Relaxed structures: P42/nmc Nb4O5(100) on P213 RuSi(110)

1 cell of Nb4O5(100) on 1 of RuSi(110), with [001] along [001]; the film is strained by +0.1% and −2.1% in the plane and +1.1% along its normal. The learned potential PET-MAD placed the film on the substrate, for up to three pairs of terminations. DFT then relaxed up to 6 Å on each side of the interface, with the rest of the substrate held and the rest of the film rigid, and the same atoms of each slab alone.

The interface (16 Nb, 20 O, 28 Ru and 28 Si atoms), relaxed in r2SCAN+rVV10:
92
Lattice="4.7012 0 0 0 6.6485 0 0 0 50.4" pbc="T T F"
Si 2.843 3.233 7.333
Ru 0.525 2.634 7.856
Si 1.895 0.644 8.005
Ru 4.219 0.105 8.603
Ru 1.905 4.997 8.728
Si 4.315 4.452 9.27
Ru 2.921 2.418 9.543
Si 0.439 1.733 10.071
Si 2.789 6.608 10.52
Si 1.956 3.952 11.112
Ru 0.545 5.855 11.115
Ru 4.146 3.335 11.927
Ru 1.799 1.663 12.002
Si 4.288 1.078 12.774
Ru 2.915 5.785 12.774
Si 0.413 4.986 13.358
Si 2.763 3.324 13.853
Si 1.938 0.584 14.436
Ru 0.565 2.525 14.436
Ru 4.136 0 15.235
Ru 1.786 4.986 15.3
Ru 2.915 2.461 16.098
Si 4.288 4.403 16.098
Si 0.413 1.662 16.682
Si 2.763 0 17.177
Si 1.938 3.908 17.761
Ru 0.565 5.85 17.761
Ru 1.786 1.662 18.624
Ru 4.136 3.324 18.559
Si 4.288 1.078 19.423
Ru 2.915 5.785 19.423
Si 0.413 4.986 20.006
Si 2.763 3.324 20.501
Si 1.938 0.584 21.085
Ru 0.565 2.525 21.085
Ru 4.136 0 21.884
Ru 1.786 4.986 21.948
Ru 2.915 2.461 22.747
Si 4.288 4.403 22.747
Si 0.413 1.662 23.331
Si 2.763 0 23.825
Si 1.938 3.908 24.409
Ru 0.565 5.85 24.409
Ru 1.795 1.651 25.249
Ru 4.151 3.335 25.176
Si 4.278 1.05 26.026
Ru 2.903 5.774 26.091
Si 0.404 4.985 26.705
Si 2.757 3.332 27.05
Ru 0.552 2.461 27.658
Si 1.906 0.473 27.877
Ru 1.814 4.863 28.642
Ru 4.157 6.538 28.649
Ru 2.864 2.382 29.175
Si 0.236 1.702 29.808
Si 4.273 4.443 29.754
Nb 2.065 6.52 30.865
Nb 1.92 3.783 31.141
O 0.994 1.786 31.294
O 3.37 0.377 32.397
Nb 4.304 5.149 32.406
O 3.323 3.259 32.573
O 1.006 6.549 32.964
O 0.952 3.718 33.087
Nb 4.689 1.8 33.153
Nb 2.373 0.408 34.41
O 3.437 5.125 34.372
Nb 2.384 3.148 34.466
Nb 0.047 1.761 35.839
O 1.006 3.672 35.899
O 1.021 6.514 35.877
O 3.359 0.357 36.374
O 3.356 3.19 36.374
Nb 4.316 5.098 36.439
O 1 1.774 37.807
Nb 1.965 3.728 37.806
Nb 1.966 6.469 37.807
Nb 4.338 5.099 39.112
O 3.348 3.203 39.25
O 3.349 0.346 39.252
O 1.01 3.664 39.723
O 1.009 6.535 39.722
Nb 0.031 1.777 39.812
O 3.352 5.096 41.09
Nb 2.367 0.427 41.204
Nb 2.366 3.121 41.203
Nb 0.009 1.774 42.447
O 1.01 6.469 42.547
O 1.013 3.724 42.552
Nb 4.286 5.1 42.749
O 3.42 0.224 43.078
O 3.422 3.325 43.073

The strained slab of P42/nmc Nb4O5(100) alone (16 Nb and 20 O atoms), relaxed in r2SCAN+rVV10:
36
Lattice="4.7012 0 0 0 6.6485 0 0 0 25.92" pbc="T T F"
O 1.834 1.697 6.423
Nb 1.774 0.117 7.563
Nb 1.777 3.247 7.588
Nb 4.299 5.061 8.674
O 3.33 3.168 8.817
O 3.3 0.283 8.857
Nb 0.043 1.713 9.434
O 0.94 3.646 9.418
O 0.952 6.434 9.426
O 3.409 5.044 10.69
Nb 2.398 0.353 10.795
Nb 2.393 3.09 10.783
Nb 0.065 1.722 12.148
O 1.007 3.62 12.201
O 1.005 6.471 12.204
O 3.36 0.304 12.69
O 3.358 3.137 12.69
Nb 4.317 5.045 12.755
O 1.002 1.721 14.123
Nb 1.966 3.675 14.122
Nb 1.967 6.416 14.122
Nb 4.34 5.046 15.427
O 3.351 0.293 15.567
O 3.349 3.15 15.566
O 1.011 3.611 16.039
O 1.01 6.482 16.038
Nb 0.032 1.724 16.127
O 3.353 5.043 17.406
Nb 2.368 0.374 17.52
Nb 2.367 3.068 17.519
Nb 0.011 1.721 18.763
O 1.014 3.671 18.868
O 1.012 6.416 18.863
Nb 4.287 5.047 19.064
O 3.421 0.171 19.393
O 3.423 3.272 19.389
